Relaxed structures from a DFT study of the intrinsic stacking fault on (111) in a random zinc-blende Cd0.5Zn0.5Te alloy

They can include metastable forms and reference structures, such as a clean host or a free molecule. Learned potentials proposed many of the starting structures, and made any amorphous part.

The alloy (36 Cd, 72 Te and 36 Zn atoms), relaxed in r2SCAN:
144
Lattice="13.4351 -7.7568 0 0 15.5135 0 -2.2392 1.2928 21.9637" pbc="T T T"
Cd 4.462 2.55 0.418
Zn 9.016 2.645 0.437
Cd 6.788 6.492 0.426
Zn 11.192 6.475 0.394
Zn 2.144 14.196 0.439
Zn 13.367 -5.264 0.482
Cd 6.695 -1.291 0.475
Cd 11.194 -1.29 0.5
Cd 2.219 6.484 0.475
Cd 4.454 10.325 0.544
Zn -0.048 10.456 0.47
Zn 9.02 10.284 0.557
Te 8.949 2.473 3.108
Te 11.028 6.547 3.062
Te 0.102 10.418 3.136
Te 2.215 14.072 3.112
Te 8.951 -5.14 3.241
Te 4.473 2.547 3.234
Te -0.113 2.635 3.153
Te 6.824 -1.392 3.299
Te 11.133 -1.351 3.326
Te 2.395 6.542 3.277
Te 6.697 6.652 3.267
Te 4.495 10.363 3.388
Zn 8.929 7.846 4.05
Zn 11.166 -3.895 4.121
Zn 8.962 -0.023 4.076
Cd 11.185 3.91 4.072
Cd 6.745 3.952 4.133
Zn 6.744 11.605 4.149
Cd -0.041 15.473 4.106
Cd 4.47 -0.107 4.163
Cd 2.201 3.888 4.216
Cd 0.025 7.784 4.156
Zn 4.498 7.834 4.222
Zn 2.254 11.612 4.159
Te 8.957 0.088 6.72
Te 8.979 7.834 6.696
Te 6.628 -3.808 6.803
Te 11.374 -3.819 6.786
Te 11.305 3.969 6.889
Te 4.331 7.709 6.876
Te 2.201 11.573 6.867
Te 0.144 15.402 6.937
Te 4.339 -0.126 6.974
Te 2.247 3.835 7.048
Te 6.56 3.986 6.955
Te 0.144 7.704 6.975
Cd 9.011 -2.556 7.718
Cd 6.658 9.041 7.748
Zn 4.394 12.833 7.729
Cd 11.282 -6.466 7.783
Zn 2.243 1.267 7.804
Cd 6.638 1.288 7.782
Cd 11.256 1.302 7.806
Zn 0.077 5.183 7.807
Cd 8.948 5.24 7.792
Zn 0.062 12.887 7.825
Zn 4.388 5.229 7.852
Zn 2.245 9.066 7.85
Te 2.284 1.265 10.434
Te 4.483 12.718 10.384
Te 9.16 -2.559 10.55
Te 0.052 5.306 10.473
Te 4.462 5.37 10.526
Te -0.158 12.801 10.497
Te 11.28 1.245 10.623
Te 6.737 1.27 10.59
Te 8.912 5.327 10.609
Te 11.236 8.908 10.603
Te 6.613 8.995 10.575
Te 2.208 9.077 10.551
Cd 2.206 14.106 11.339
Cd 6.727 -1.42 11.435
Zn 11.311 -1.272 11.446
Cd 0.05 2.648 11.43
Zn 2.229 6.541 11.426
Zn 4.437 10.266 11.395
Cd 4.481 2.705 11.469
Cd 9.001 2.654 11.513
Zn 11.173 6.408 11.479
Zn 6.693 6.511 11.487
Zn -0.007 10.307 11.452
Cd 8.946 10.293 11.484
Te 11.32 -1.261 14.101
Te 2.163 6.45 14.118
Te -0.157 10.302 14.127
Te 4.55 10.354 14.051
Te 2.225 14.22 14.149
Te 0.188 2.68 14.241
Te 6.811 6.444 14.156
Te 11.097 6.413 14.153
Te 6.715 -1.473 14.256
Te 8.908 2.696 14.324
Te 4.535 2.773 14.299
Te 8.889 10.216 14.3
Zn 0.024 7.781 15.015
Cd 2.203 11.562 15.049
Cd 11.213 -3.902 15.102
Cd 8.988 -0.023 15.081
Cd 4.491 0.058 15.128
Zn 11.141 3.907 15.074
Zn 6.745 3.993 15.144
Cd 4.486 7.735 15.111
Zn 8.955 7.687 15.147
Zn 6.707 11.515 15.078
Cd -0.061 15.531 15.119
Zn 2.318 3.973 15.162
Te 11.056 4.002 17.734
Te 0.117 7.796 17.691
Te 6.671 11.433 17.728
Te 2.404 3.862 17.839
Te 6.745 4.08 17.805
Te 11.21 -4.032 17.911
Te 8.95 -0.052 17.892
Te 4.337 0.037 17.941
Te -0.032 0.139 17.936
Te 8.973 7.755 17.851
Te 2.194 11.492 17.863
Te 4.513 7.736 17.952
Cd 6.683 1.409 18.725
Cd 11.253 1.359 18.719
Cd 0.055 5.161 18.739
Zn 2.279 8.989 18.694
Zn 6.755 8.986 18.749
Cd 8.893 -2.72 18.8
Zn 2.185 1.348 18.77
Zn 4.535 5.195 18.765
Zn 8.935 5.254 18.775
Zn 11.154 9.002 18.834
Cd 4.477 12.852 18.791
Cd -0.045 12.954 18.766
Te 2.244 9.032 21.347
Te 2.082 1.182 21.436
Te 4.586 5.112 21.435
Te 6.86 9.12 21.433
Te 6.711 1.442 21.543
Te 11.179 1.488 21.549
Te 8.954 5.225 21.485
Te 11.164 9.02 21.529
Te 8.944 -2.705 21.624
Te -0.17 5.104 21.557
Te 4.623 12.818 21.606
Te -0.104 12.977 21.584

The alloy (36 Cd, 72 Te and 36 Zn atoms), relaxed in r2SCAN:
144
Lattice="13.4351 -7.7568 0 0 15.5135 0 0 -2.5856 21.9596" pbc="T T T"
Cd 6.651 -1.313 0.432
Cd 4.46 2.598 0.437
Zn 2.167 14.186 0.449
Cd 13.413 -5.2 0.466
Zn 11.254 -1.255 0.512
Zn 13.419 2.623 0.467
Cd 9.036 2.666 0.478
Zn 11.25 6.427 0.46
Cd 6.696 6.49 0.472
Zn 2.235 6.575 0.491
Zn 4.385 10.252 0.478
Cd 8.965 10.271 0.502
Te 2.121 -1.213 3.124
Te 13.248 2.679 3.12
Te 2.369 6.534 3.149
Te 4.441 10.157 3.142
Te 11.191 -1.427 3.169
Te 4.643 2.656 3.246
Te 11.186 6.509 3.17
Te 9.068 -5.29 3.317
Te 13.372 -5.238 3.3
Te 6.681 -1.331 3.251
Te 8.937 2.783 3.307
Te 6.74 6.493 3.333
Zn 13.392 -7.771 4.102
Cd 6.703 -3.997 4.147
Zn 11.21 -3.93 4.098
Cd 8.966 0.065 4.134
Cd 2.272 3.887 4.136
Zn 11.157 4.007 4.064
Zn 8.986 7.707 4.142
Cd 0.008 7.78 4.079
Cd 2.2 11.622 4.091
Cd 4.422 0.024 4.232
Zn 6.728 3.972 4.203
Zn 4.513 7.712 4.189
Te 11.2 -3.81 6.736
Te 11.214 3.977 6.705
Te 0.172 0.053 6.771
Te 8.866 7.81 6.796
Te 6.563 3.834 6.862
Te 4.45 7.687 6.882
Te 0.114 7.845 6.897
Te 2.387 11.531 6.928
Te 6.583 -4.007 6.966
Te 8.798 0.105 6.959
Te 2.383 3.821 6.959
Te 4.48 -0.044 7.057
Cd 11.245 -6.456 7.723
Zn 6.643 8.956 7.729
Zn 4.488 -2.616 7.804
Cd 8.88 -2.595 7.784
Zn 2.305 1.304 7.8
Zn 6.625 1.353 7.845
Cd 11.188 1.371 7.776
Cd 0.064 5.174 7.804
Cd 8.883 5.156 7.765
Zn 2.306 9.014 7.819
Cd 0.093 12.927 7.79
Zn 4.481 5.178 7.854
Te 4.523 -2.611 10.435
Te 6.727 8.844 10.385
Te 2.286 1.427 10.466
Te 6.697 1.494 10.519
Te 2.088 8.929 10.493
Te 11.396 -6.436 10.554
Te 8.98 -2.609 10.593
Te 11.149 1.459 10.597
Te 0.083 5.122 10.621
Te 8.85 5.119 10.588
Te 4.448 5.2 10.55
Te 0.034 12.787 10.608
Cd 4.452 10.231 11.346
Cd 2.284 -1.23 11.426
Zn 0.116 2.605 11.446
Zn 4.463 2.663 11.42
Zn 2.231 6.433 11.438
Zn 6.675 6.394 11.398
Cd 8.965 -5.298 11.451
Cd 6.724 -1.171 11.464
Cd 11.242 -1.21 11.5
Zn 13.414 2.526 11.475
Zn 8.926 2.629 11.489
Cd 11.184 6.421 11.496
Te 13.343 2.522 14.148
Te 0.131 2.608 14.101
Te 4.395 2.569 14.109
Te 2.084 6.422 14.112
Te 6.794 6.486 14.055
Te 2.419 -1.213 14.237
Te 9.039 2.559 14.158
Te 4.484 10.336 14.156
Te 8.959 -5.355 14.273
Te 11.155 -1.163 14.312
Te 6.777 -1.108 14.295
Te 11.132 6.349 14.312
Cd 11.237 -3.881 15.04
Zn 2.263 3.909 15.009
Cd 4.436 7.675 15.047
Cd 6.742 -3.815 15.149
Cd 0.027 -0.024 15.136
Zn 13.396 0.019 15.09
Zn 4.548 0.086 15.137
Zn 11.194 3.807 15.108
Cd 6.711 3.866 15.099
Zn 8.947 7.635 15.114
Cd 2.189 11.634 15.112
Zn 8.984 0.107 15.157
Te 2.348 3.94 17.686
Te 11.205 -3.888 17.848
Te 4.628 -0.018 17.805
Te 13.325 0.099 17.756
Te 8.985 0.193 17.82
Te 11.212 3.872 17.799
Te 8.906 7.549 17.77
Te 0.035 -0.146 17.948
Te 6.718 3.881 17.94
Te 4.407 7.603 17.859
Te 2.219 11.746 17.93
Te 6.593 -3.826 17.965
Cd 11.141 -6.546 18.748
Cd 2.319 1.32 18.747
Zn 6.751 1.334 18.696
Zn 11.201 1.381 18.722
Zn 8.993 5.062 18.73
Zn 4.418 -2.521 18.758
Cd 8.95 -2.476 18.782
Zn 4.486 5.12 18.75
Zn 13.394 5.095 18.784
Cd 0.059 5.217 18.797
Cd 6.678 8.973 18.777
Cd 2.2 9.069 18.845
Te 6.737 1.288 21.346
Te 4.301 -2.636 21.424
Te 11.342 1.364 21.411
Te 9.1 5.061 21.408
Te 4.363 5.208 21.43
Te 13.42 5.054 21.464
Te 11.166 -6.325 21.556
Te 9.063 -2.62 21.607
Te 2.207 1.489 21.566
Te 0.007 5.232 21.647
Te 6.569 8.903 21.594
Te 2.22 9.028 21.677

The alloy (36 Cd, 72 Te and 36 Zn atoms), relaxed in r2SCAN:
144
Lattice="13.4351 -7.7568 0 0 15.5135 0 2.2392 1.2928 21.9664" pbc="T T T"
Zn 2.244 -1.239 0.435
Cd 8.936 2.58 0.395
Cd 6.693 6.463 0.367
Zn 6.6 -1.329 0.478
Cd 11.222 -1.305 0.493
Zn 0.066 2.536 0.529
Zn 4.434 2.526 0.46
Zn 13.46 2.623 0.472
Cd 2.25 6.472 0.502
Cd 11.249 6.472 0.45
Zn 4.458 10.397 0.469
Cd 8.926 10.325 0.569
Te 6.674 -1.458 3.143
Te 13.403 2.459 3.136
Te 4.38 2.653 3.132
Te 4.593 10.383 3.137
Te 2.078 14.322 3.098
Te 13.437 -5.134 3.225
Te 8.938 2.562 3.216
Te 6.875 6.538 3.193
Te 11.311 -1.397 3.316
Te 2.179 6.411 3.323
Te 11.175 6.645 3.283
Te 8.977 10.36 3.404
Cd 2.234 11.655 4.043
Cd 8.945 -0.099 4.135
Cd 4.442 -0.012 4.123
Zn 13.443 -0.032 4.1
Zn 2.216 3.865 4.105
Zn 13.403 7.859 4.057
Zn 11.233 -3.915 4.157
Cd 6.681 3.915 4.212
Cd 11.204 3.947 4.155
Cd 4.525 7.755 4.158
Zn 8.961 7.82 4.201
Zn 6.727 11.594 4.175
Te 13.443 0.079 6.738
Te 13.448 7.836 6.702
Te 11.109 -3.815 6.81
Te 2.42 3.935 6.774
Te 4.622 -0.105 6.949
Te 8.799 7.701 6.86
Te 6.68 11.569 6.876
Te 2.35 11.725 6.87
Te 8.821 -0.125 6.956
Te 6.726 3.838 7.042
Te 11.04 3.982 6.972
Te 4.626 7.697 6.974
Zn 8.875 -2.676 7.724
Cd 13.494 -2.568 7.723
Cd 2.319 1.293 7.783
Zn 6.73 1.269 7.797
Cd 11.117 1.28 7.785
Zn 4.553 5.177 7.808
Cd 13.435 5.238 7.794
Cd 11.12 9.032 7.752
Cd 2.307 9.064 7.803
Zn 4.535 12.886 7.819
Zn 8.865 5.229 7.854
Zn 6.724 9.06 7.851
Te 8.958 -2.794 10.381
Te 6.765 1.267 10.426
Te 4.523 5.301 10.472
Te 8.937 5.373 10.526
Te 6.686 9.076 10.55
Te 4.314 12.799 10.492
Te 13.638 -2.56 10.555
Te 2.266 1.152 10.601
Te 11.218 1.269 10.593
Te 13.389 5.329 10.615
Te 2.318 9.006 10.62
Te 11.083 8.99 10.58
Cd 6.677 -1.407 11.327
Cd 11.203 -1.422 11.433
Cd 4.523 2.638 11.417
Zn 2.353 6.491 11.446
Zn 6.701 6.539 11.42
Zn 4.47 10.304 11.446
Zn 8.913 10.269 11.399
Cd 13.414 -5.22 11.49
Cd 8.963 2.707 11.46
Cd 13.476 2.658 11.526
Zn 11.169 6.506 11.501
Zn 2.218 14.168 11.481
Te 6.703 -1.298 14.137
Te 6.636 6.443 14.108
Te 2.366 6.511 14.102
Te 4.329 10.294 14.121
Te 9.033 10.358 14.057
Te 4.661 2.659 14.227
Te 11.289 6.442 14.175
Te 2.158 14.179 14.155
Te 13.363 -5.287 14.306
Te 11.193 -1.465 14.254
Te 13.391 2.711 14.34
Te 9.02 2.782 14.288
Zn 4.512 7.778 15.029
Cd 6.68 11.561 15.043
Zn 11.183 -3.983 15.094
Cd 13.463 -0.012 15.08
Cd 8.962 0.069 15.101
Cd 2.264 3.864 15.075
Zn 6.785 3.958 15.131
Cd 8.95 7.734 15.105
Zn 13.444 7.692 15.138
Zn 2.206 11.671 15.066
Cd 4.438 0.009 15.157
Zn 11.219 3.992 15.181
Te 11.141 -4.061 17.746
Te 4.611 7.791 17.71
Te 2.14 11.765 17.723
Te 6.86 3.841 17.8
Te 11.201 4.07 17.85
Te 13.468 7.762 17.835
Te 13.412 -0.04 17.892
Te 8.795 0.051 17.911
Te 2.273 3.75 17.882
Te 8.949 7.734 17.945
Te 6.651 11.499 17.856
Te 4.481 0.134 17.979
Zn 8.947 5.188 18.745
Zn 13.439 5.244 18.717
Zn 11.214 8.966 18.673
Cd 2.298 9.112 18.682
Cd 13.394 -2.712 18.793
Cd 8.923 -2.637 18.768
Zn 2.225 1.275 18.796
Zn 6.688 1.367 18.835
Cd 11.133 1.382 18.767
Cd 4.55 5.155 18.765
Zn 6.744 9.023 18.753
Cd 4.443 12.956 18.858
Te 11.225 9.049 21.33
Te 8.796 5.086 21.409
Te 13.547 5.115 21.399
Te 6.684 9.213 21.423
Te 6.695 1.293 21.534
Te 2.358 1.354 21.474
Te 2.253 9.195 21.509
Te 13.562 -2.701 21.609
Te 8.853 -2.543 21.589
Te 11.046 1.162 21.586
Te 4.484 5.071 21.596
Te 4.473 12.98 21.689

The alloy (36 Cd, 72 Te and 36 Zn atoms), relaxed in r2SCAN:
144
Lattice="13.4351 -7.7568 0 0 15.5135 0 0 -2.5856 21.9603" pbc="T T T"
Zn 4.383 -2.539 0.434
Zn 2.154 1.184 0.407
Cd 6.664 1.303 0.432
Zn 11.286 1.404 0.442
Cd 9.03 5.173 0.446
Cd 6.675 9.013 0.429
Cd 8.958 -2.569 0.52
Cd 13.419 -2.59 0.464
Cd 4.487 5.192 0.461
Zn 13.422 5.19 0.469
Zn 11.222 8.967 0.507
Zn 2.259 9.086 0.476
Te 4.493 -2.539 3.09
Te 2.086 1.206 3.077
Te 11.229 1.498 3.109
Te 2.427 8.955 3.133
Te 11.15 -6.517 3.204
Te 13.32 5.246 3.151
Te 9.052 -2.617 3.331
Te 13.324 -2.648 3.282
Te 6.666 1.482 3.251
Te 4.583 5.227 3.288
Te 8.931 5.192 3.298
Te 6.731 8.866 3.266
Zn 13.375 -7.755 4.067
Cd 6.699 -3.962 4.13
Zn 11.19 -3.982 4.096
Cd 8.974 0.109 4.135
Cd 2.264 3.833 4.12
Zn 11.166 3.977 4.051
Zn 8.97 7.726 4.13
Cd 0.024 7.814 4.095
Cd 2.214 11.624 4.084
Cd 4.419 0.055 4.204
Zn 6.723 3.955 4.191
Zn 4.528 7.71 4.218
Te 11.204 -3.864 6.745
Te 0.178 0.06 6.746
Te 11.205 3.956 6.702
Te 8.852 7.832 6.793
Te 2.395 3.792 6.95
Te 6.566 3.831 6.858
Te 4.444 7.69 6.909
Te 0.112 7.839 6.919
Te 2.383 11.524 6.928
Te 6.575 -3.996 6.957
Te 4.489 -0.043 7.036
Te 8.804 0.108 6.963
Cd 8.884 5.17 7.749
Zn 6.635 8.973 7.743
Cd 11.25 -6.495 7.756
Zn 4.481 -2.612 7.797
Cd 8.892 -2.605 7.76
Zn 2.311 1.287 7.807
Zn 6.63 1.355 7.847
Cd 11.19 1.363 7.807
Cd 0.069 5.148 7.781
Zn 2.297 9.016 7.842
Cd 0.084 12.929 7.765
Zn 4.481 5.171 7.851
Te 4.522 -2.612 10.427
Te 6.724 8.851 10.395
Te 2.287 1.415 10.47
Te 6.697 1.493 10.518
Te 4.444 5.192 10.546
Te 2.086 8.928 10.512
Te 11.397 -6.451 10.577
Te 8.985 -2.61 10.574
Te 11.149 1.45 10.622
Te 0.088 5.115 10.606
Te 8.845 5.118 10.576
Te 0.03 12.785 10.589
Cd 8.968 -5.291 11.45
Cd 2.281 -1.243 11.427
Cd 6.729 -1.176 11.447
Zn 0.118 2.604 11.445
Zn 4.463 2.658 11.421
Zn 2.23 6.424 11.442
Zn 6.67 6.393 11.39
Cd 4.448 10.237 11.357
Cd 11.247 -1.23 11.508
Zn 13.414 2.534 11.483
Zn 8.925 2.632 11.489
Cd 11.18 6.402 11.503
Te 6.783 6.489 14.046
Te 0.124 2.615 14.101
Te 4.4 2.571 14.109
Te 2.088 6.416 14.117
Te 2.422 -1.216 14.236
Te 13.344 2.539 14.158
Te 9.042 2.569 14.159
Te 4.473 10.351 14.168
Te 8.958 -5.34 14.271
Te 11.158 -1.176 14.321
Te 6.784 -1.099 14.276
Te 11.122 6.347 14.317
Zn 2.262 3.897 15.014
Cd 4.434 7.688 15.05
Cd 11.236 -3.891 15.09
Cd 6.738 -3.799 15.139
Cd 0.025 -0.025 15.108
Zn 13.398 0.027 15.069
Zn 4.556 0.085 15.125
Zn 8.99 0.113 15.144
Zn 11.192 3.811 15.134
Cd 6.715 3.873 15.103
Zn 8.933 7.647 15.092
Cd 2.183 11.645 15.154
Te 13.33 0.111 17.73
Te 2.347 3.907 17.691
Te 8.88 7.566 17.743
Te 4.645 -0.026 17.793
Te 8.986 0.2 17.806
Te 11.208 3.875 17.832
Te 11.202 -3.921 17.901
Te 0.032 -0.155 17.917
Te 6.727 3.889 17.943
Te 4.41 7.619 17.863
Te 6.593 -3.799 17.954
Te 2.214 11.763 17.976
Cd 2.324 1.274 18.739
Zn 6.753 1.339 18.686
Zn 11.202 1.367 18.719
Zn 4.483 5.121 18.71
Zn 8.992 5.099 18.73
Cd 11.135 -6.601 18.758
Zn 4.429 -2.512 18.787
Cd 8.948 -2.462 18.775
Zn 13.382 5.117 18.822
Cd 0.068 5.234 18.752
Cd 6.678 9.01 18.772
Cd 2.194 9.072 18.847
Te 6.746 1.324 21.33
Te 11.343 1.282 21.4
Te 4.327 5.219 21.363
Te 9.061 5.234 21.399
Te 4.342 -2.626 21.456
Te 13.383 5.114 21.505
Te 11.168 -6.641 21.568
Te 9.11 -2.475 21.593
Te 2.242 1.13 21.555
Te 0.041 5.295 21.589
Te 6.575 9.141 21.582
Te 2.197 9.062 21.674

The alloy (36 Cd, 72 Te and 36 Zn atoms), relaxed in r2SCAN:
144
Lattice="13.4351 -7.7568 0 0 15.5135 0 2.2392 1.2928 21.965" pbc="T T T"
Cd 6.678 1.277 0.415
Cd 4.455 5.167 0.414
Cd 9.044 5.194 0.359
Zn 13.445 5.204 0.433
Cd 6.706 9.064 0.424
Cd 8.943 -2.585 0.53
Cd 13.436 -2.59 0.539
Zn 2.156 1.217 0.459
Zn 11.308 1.356 0.452
Zn 11.22 8.992 0.501
Zn 2.211 9.087 0.469
Zn 4.422 12.951 0.458
Te 11.313 1.275 3.125
Te 2.12 1.353 3.149
Te 13.436 5.344 3.097
Te 2.155 8.974 3.128
Te 4.637 12.855 3.123
Te 6.726 1.319 3.227
Te 4.341 5.097 3.23
Te 8.917 5.348 3.19
Te 11.163 9.057 3.199
Te 8.964 -2.749 3.344
Te 6.815 9.097 3.265
Te 13.391 -2.624 3.373
Zn 13.385 7.839 4.012
Cd 2.249 11.656 4.045
Zn 11.19 -3.944 4.148
Cd 4.419 -0.025 4.144
Cd 9.011 -0.046 4.141
Zn 13.436 -0.036 4.056
Zn 2.185 3.855 4.128
Cd 11.19 3.944 4.112
Zn 8.971 7.82 4.146
Cd 6.704 3.944 4.245
Cd 4.494 7.753 4.156
Zn 6.737 11.585 4.2
Te 13.44 0.059 6.709
Te 13.431 7.829 6.672
Te 11.084 -3.83 6.81
Te 2.414 3.921 6.799
Te 8.799 7.705 6.824
Te 11.035 3.978 6.938
Te 6.673 11.565 6.899
Te 2.346 11.714 6.879
Te 4.618 -0.115 6.973
Te 8.841 -0.113 6.967
Te 4.617 7.684 6.976
Te 6.739 3.84 7.07
Zn 8.87 -2.669 7.734
Cd 13.475 -2.584 7.722
Cd 2.299 1.27 7.787
Zn 6.736 1.263 7.804
Cd 11.142 1.286 7.79
Zn 4.551 5.167 7.819
Zn 8.878 5.242 7.848
Cd 13.424 5.235 7.777
Cd 2.294 9.048 7.799
Zn 6.722 9.05 7.845
Cd 11.114 9.019 7.754
Zn 4.525 12.878 7.841
Te 8.954 -2.785 10.39
Te 6.766 1.262 10.436
Te 4.528 5.297 10.481
Te 8.945 5.379 10.519
Te 6.687 9.069 10.544
Te 4.316 12.798 10.511
Te 13.63 -2.558 10.554
Te 2.264 1.147 10.607
Te 11.228 1.276 10.594
Te 13.386 5.331 10.601
Te 2.321 8.997 10.617
Te 11.083 8.993 10.578
Cd 6.677 -1.404 11.36
Cd 11.199 -1.415 11.441
Cd 4.523 2.634 11.425
Cd 8.965 2.711 11.449
Zn 2.352 6.482 11.445
Zn 6.707 6.537 11.425
Zn 4.471 10.298 11.442
Zn 8.909 10.271 11.39
Cd 13.414 -5.218 11.488
Cd 13.489 2.664 11.518
Zn 11.171 6.511 11.498
Zn 2.211 14.162 11.486
Te 9.025 10.363 14.046
Te 6.643 6.444 14.114
Te 2.365 6.492 14.101
Te 4.325 10.289 14.116
Te 6.705 -1.292 14.172
Te 4.661 2.659 14.236
Te 11.283 6.447 14.169
Te 2.146 14.168 14.162
Te 13.357 -5.294 14.303
Te 11.185 -1.46 14.262
Te 13.397 2.705 14.33
Te 9.023 2.785 14.279
Zn 4.508 7.773 15.016
Cd 6.672 11.555 15.048
Zn 11.178 -3.986 15.082
Cd 13.469 -0.018 15.069
Cd 8.967 0.085 15.133
Cd 2.256 3.848 15.092
Zn 6.793 3.957 15.135
Zn 13.434 7.687 15.142
Cd 8.952 7.75 15.115
Zn 2.205 11.66 15.078
Cd 4.42 0.009 15.159
Zn 11.229 3.992 15.156
Te 11.137 -4.058 17.73
Te 4.604 7.792 17.694
Te 2.146 11.748 17.737
Te 6.881 3.85 17.803
Te 11.228 4.081 17.817
Te 13.455 7.751 17.843
Te 13.436 -0.043 17.88
Te 8.824 0.1 17.949
Te 2.256 3.725 17.901
Te 6.651 11.491 17.861
Te 4.451 0.133 17.982
Te 8.966 7.772 17.958
Cd 8.924 -2.613 18.714
Cd 4.546 5.151 18.709
Zn 8.989 5.217 18.695
Zn 13.45 5.236 18.734
Zn 11.236 8.989 18.712
Cd 2.306 9.101 18.721
Cd 13.381 -2.707 18.777
Zn 2.189 1.252 18.834
Zn 6.656 1.366 18.817
Cd 11.191 1.414 18.773
Zn 6.729 9.008 18.755
Cd 4.449 12.956 18.85
Te 8.981 5.189 21.337
Te 13.603 5.132 21.419
Te 6.576 9.116 21.417
Te 11.308 9.144 21.374
Te 8.825 -2.477 21.52
Te 6.565 1.243 21.497
Te 4.446 5.003 21.522
Te 2.197 16.774 21.518
Te 13.423 -2.735 21.588
Te 11.364 1.382 21.589
Te 2.281 9.138 21.554
Te 4.46 12.942 21.676

The alloy (36 Cd, 72 Te and 36 Zn atoms), relaxed in r2SCAN:
144
Lattice="13.4351 -7.7568 0 0 15.5135 0 -2.2392 1.2928 21.9634" pbc="T T T"
Zn 2.174 1.191 0.398
Cd 6.692 1.255 0.449
Zn 11.273 1.348 0.445
Cd -0.008 5.161 0.447
Cd 4.459 5.197 0.425
Cd 9.051 5.187 0.363
Zn 0.046 12.907 0.433
Cd 6.678 9.047 0.475
Zn 11.215 8.994 0.479
Zn 2.255 9.116 0.495
Zn 4.393 12.931 0.482
Cd 8.961 -2.574 0.575
Te 11.098 1.246 3.11
Te 2.243 1.296 3.059
Te 0.149 12.836 3.102
Te 4.446 5.35 3.242
Te 8.975 5.352 3.195
Te 2.351 9.099 3.17
Te 11.088 9.106 3.163
Te 4.482 12.777 3.162
Te 6.801 1.255 3.273
Te -0.149 5.105 3.263
Te 6.689 9.067 3.325
Te 8.916 -2.62 3.399
Cd 4.459 -0.086 4.127
Zn 8.972 -0.037 4.084
Cd 11.22 3.895 4.094
Cd 0.019 7.79 4.117
Zn 8.93 7.85 4.076
Zn 2.286 11.589 4.121
Zn 6.679 11.616 4.134
Cd -0.029 15.484 4.103
Zn 11.14 -3.909 4.151
Cd 2.219 3.893 4.196
Cd 6.718 3.951 4.163
Zn 4.469 7.831 4.171
Te 8.981 0.064 6.735
Te 8.961 7.846 6.726
Te 6.582 -3.795 6.797
Te 11.364 -3.835 6.817
Te 4.307 7.712 6.84
Te 2.203 11.567 6.843
Te 4.339 -0.116 6.95
Te 11.31 3.958 6.912
Te 0.147 7.694 6.945
Te 0.147 15.403 6.94
Te 2.257 3.831 7.035
Te 6.556 3.986 6.983
Cd 8.986 -2.582 7.73
Cd 6.622 9.051 7.743
Zn 4.368 12.851 7.736
Cd 11.281 -6.484 7.808
Zn 2.248 1.269 7.802
Cd 6.652 1.274 7.77
Cd 11.273 1.287 7.819
Zn 0.08 5.175 7.795
Cd 8.952 5.242 7.801
Zn 2.235 9.067 7.838
Zn 0.068 12.885 7.821
Zn 4.382 5.241 7.85
Te 2.284 1.269 10.431
Te 4.468 12.732 10.389
Te 0.052 5.306 10.463
Te 4.457 5.382 10.521
Te 2.203 9.079 10.537
Te -0.155 12.803 10.498
Te 9.149 -2.563 10.561
Te 11.279 1.24 10.631
Te 6.74 1.268 10.58
Te 8.91 5.333 10.62
Te 11.23 8.906 10.623
Te 6.602 9 10.571
Cd 6.718 -1.416 11.444
Zn 11.31 -1.28 11.444
Cd 0.049 2.65 11.426
Cd 4.487 2.712 11.448
Zn 2.224 6.546 11.425
Zn -0.007 10.307 11.444
Zn 4.428 10.273 11.385
Cd 2.196 14.118 11.358
Cd 8.998 2.657 11.511
Zn 11.176 6.405 11.491
Zn 6.687 6.517 11.494
Cd 8.935 10.291 11.495
Te 4.55 10.357 14.04
Te 11.327 -1.272 14.1
Te 2.164 6.448 14.115
Te -0.149 10.294 14.117
Te 2.227 -1.287 14.167
Te 0.187 2.668 14.237
Te 6.804 6.449 14.167
Te 11.106 6.412 14.166
Te 6.717 -1.462 14.264
Te 8.915 2.703 14.323
Te 4.548 2.781 14.278
Te 8.881 10.22 14.312
Zn 0.026 7.776 15.015
Cd 2.205 11.56 15.037
Cd 11.217 -3.912 15.11
Cd 9.002 -0.016 15.071
Cd 4.495 0.078 15.125
Zn 11.158 3.899 15.07
Zn 2.321 3.96 15.136
Cd 4.475 7.747 15.12
Zn 8.955 7.687 15.146
Zn 6.695 11.525 15.083
Zn 6.75 3.995 15.155
Cd -0.057 15.53 15.155
Te 11.092 3.987 17.727
Te 0.115 7.795 17.694
Te 6.639 11.449 17.732
Te 2.407 3.842 17.805
Te 6.745 4.081 17.818
Te 8.967 7.75 17.849
Te 2.192 11.492 17.848
Te 11.214 -4.039 17.919
Te 8.977 -0.036 17.882
Te 4.348 0.077 17.94
Te -0.028 0.141 17.978
Te 4.483 7.759 17.964
Cd 8.886 -2.708 18.745
Cd 6.71 1.405 18.74
Cd 0.076 5.152 18.707
Zn 4.507 5.205 18.718
Zn 8.969 5.235 18.735
Zn 2.247 9.008 18.733
Zn 6.745 8.987 18.725
Zn 2.193 1.353 18.811
Cd 11.272 1.359 18.76
Zn 11.138 8.994 18.847
Cd 4.445 12.896 18.773
Cd -0.025 12.952 18.791
Te 9.127 5.125 21.418
Te 4.499 5.174 21.366
Te 2.096 9.124 21.39
Te 6.807 9.143 21.388
Te 2.113 1.219 21.487
Te -0.006 5.002 21.518
Te 11.149 8.984 21.535
Te 8.921 -2.739 21.555
Te 4.351 -2.48 21.583
Te 6.877 1.365 21.553
Te -2.18 9.171 21.597
Te -0.002 12.929 21.612
